Relaxed crystal structures

NaMnGe2O6 (C2/c), relaxed in r2SCAN+U:
{"group": "C2/c", "cell": {"a": 9.854, "b": 8.716, "c": 5.597, "beta": 104.77}, "sites": [["Na", "4e", 0, 0.1967, 0.25], ["Mn", "4e", 0, 0.588, 0.25], ["Ge", "8f", 0.2083, 0.0932, 0.7564], ["O", "8f", 0.1092, 0.419, 0.1535], ["O", "8f", 0.1353, 0.0148, 0.9856], ["O", "8f", 0.1379, 0.2743, 0.6847]]}

BiMnO(AsO4) (P-1), relaxed in r2SCAN+U:
{"group": "P-1", "cell": {"a": 5.383, "b": 6.922, "c": 6.917, "alpha": 109.42, "beta": 96.45, "gamma": 109.05}, "sites": [["Bi", "2i", 0.0881, 0.027, 0.2565], ["Mn", "2i", 0.3269, 0.7159, 0.8669], ["As", "2i", 0.3489, 0.6193, 0.3224], ["O", "2i", 0.0967, 0.3752, 0.2828], ["O", "2i", 0.2218, 0.7245, 0.1637], ["O", "2i", 0.2637, 0.0469, 0.003], ["O", "2i", 0.3679, 0.407, 0.7397], ["O", "2i", 0.429, 0.7917, 0.5819]]}

K3MnO3 (P21/c), relaxed in r2SCAN+U:
{"group": "P2_1/c", "cell": {"a": 6.605, "b": 11.461, "c": 6.721, "beta": 96.14}, "sites": [["K", "4e", 0.0218, 0.2245, 0.0789], ["K", "4e", 0.3481, 0.5117, 0.6424], ["K", "4e", 0.4726, 0.2108, 0.4958], ["Mn", "4e", 0.1577, 0.5039, 0.1593], ["O", "4e", 0.1096, 0.0748, 0.4021], ["O", "4e", 0.275, 0.1195, 0.8076], ["O", "4e", 0.3012, 0.6281, 0.2829]]}

MgGeO3 (R-3), relaxed in r2SCAN+U:
{"group": "R-3", "cell": {"a": 4.943, "c": 13.75}, "sites": [["Mg", "6c", 0, 0, 0.1415], ["Ge", "6c", 0, 0, 0.3463], ["O", "18f", 0.0175, 0.3759, 0.9227]]}
